Relaxed crystal structures

Tl3In2AlSe6 (I4/mcm), relaxed in r2SCAN+rVV10:
{"group": "I4/mcm", "cell": {"a": 8.069, "c": 20.097}, "sites": [["Tl", "4a", 0, 0, 0.25], ["Tl", "8f", 0, 0, 0.085], ["Al", "4b", 0, 0.5, 0.25], ["In", "8g", 0, 0.5, 0.0852], ["Se", "8h", 0.1739, 0.6739, 0], ["Se", "16l", 0.1656, 0.6656, 0.3261]]}

Tl3ScIn2Se6 (C2/m), relaxed in r2SCAN+rVV10:
{"group": "C2/m", "cell": {"a": 6.92, "b": 11.986, "c": 8.003, "beta": 106.74}, "sites": [["Sc", "2a", 0, 0, 0], ["In", "4g", 0, 0.3335, 0], ["Tl", "2d", 0, 0.5, 0.5], ["Tl", "4h", 0, 0.167, 0.5], ["Se", "4i", 0.736, 0, 0.1982], ["Se", "8j", 0.231, 0.1651, 0.1985]]}

Tl2InSe3 (Ibam), relaxed in r2SCAN+rVV10:
{"group": "Ibam", "cell": {"a": 24.151, "b": 8.051, "c": 6.91}, "sites": [["Tl", "4a", 0, 0, 0.25], ["Tl", "8f", 0.3333, 0, 0.25], ["Tl", "4b", 0.5, 0, 0.25], ["In", "8f", 0.1667, 0, 0.25], ["Se", "8j", 0.0603, 0.6807, 0], ["Se", "8j", 0.3911, 0.6735, 0], ["Se", "8j", 0.7244, 0.673, 0]]}

TlInSeS (R3m), relaxed in r2SCAN+rVV10:
{"group": "R3m", "cell": {"a": 3.933, "c": 22.598}, "sites": [["Tl", "3a", 0, 0, 0], ["In", "3a", 0, 0, 0.4945], ["Se", "3a", 0, 0, 0.2297], ["S", "3a", 0, 0, 0.7652]]}

Tl3LuIn2Se6 (C2/m), relaxed in r2SCAN+rVV10:
{"group": "C2/m", "cell": {"a": 6.992, "b": 12.093, "c": 8.031, "beta": 106.9}, "sites": [["Lu", "2a", 0, 0, 0], ["In", "4g", 0, 0.3332, 0], ["Tl", "2d", 0, 0.5, 0.5], ["Tl", "4h", 0, 0.164, 0.5], ["Se", "4i", 0.7282, 0, 0.1989], ["Se", "8j", 0.2359, 0.1692, 0.2018]]}

Tl4ScIn3Se8 (R-3m), relaxed in r2SCAN+rVV10:
{"group": "R-3m", "cell": {"a": 8.002, "c": 22.954}, "sites": [["Sc", "3a", 0, 0, 0], ["In", "9e", 0.5, 0, 0], ["Tl", "3b", 0, 0, 0.5], ["Tl", "9d", 0.5, 0, 0.5], ["Se", "6c", 0, 0, 0.2677], ["Se", "18h", 0.5021, 0.4979, 0.2668]]}

Tl3ScIn2Se6 (C2/m), relaxed in r2SCAN+rVV10:
{"group": "C2/m", "cell": {"a": 20.819, "b": 3.982, "c": 8.927, "beta": 120.99}, "sites": [["Sc", "2a", 0, 0, 0], ["In", "4i", 0.3343, 0, 0.0022], ["Tl", "2c", 0, 0, 0.5], ["Tl", "4i", 0.3331, 0, 0.502], ["Se", "4i", 0.1537, 0, 0.196], ["Se", "4i", 0.491, 0, 0.1989], ["Se", "4i", 0.8222, 0, 0.2002]]}

Tl3ScIn2Se6 (P-3m1), relaxed in r2SCAN+rVV10:
{"group": "P-3m1", "cell": {"a": 3.988, "c": 22.952}, "sites": [["Sc", "1a", 0, 0, 0], ["In", "2d", "1/3", "2/3", 0.6674], ["Tl", "1b", 0, 0, 0.5], ["Tl", "2d", "1/3", "2/3", 0.1651], ["Se", "2d", "1/3", "2/3", 0.9356], ["Se", "2c", 0, 0, 0.2657], ["Se", "2d", "1/3", "2/3", 0.3994]]}

Tl3ScIn2Se6 (I4/mcm), relaxed in r2SCAN+rVV10:
{"group": "I4/mcm", "cell": {"a": 8.09, "c": 20.354}, "sites": [["Tl", "4a", 0, 0, 0.25], ["Tl", "8f", 0, 0, 0.0831], ["Sc", "4b", 0, 0.5, 0.25], ["In", "8g", 0, 0.5, 0.0848], ["Se", "8h", 0.1717, 0.6717, 0], ["Se", "16l", 0.1736, 0.6736, 0.3316]]}
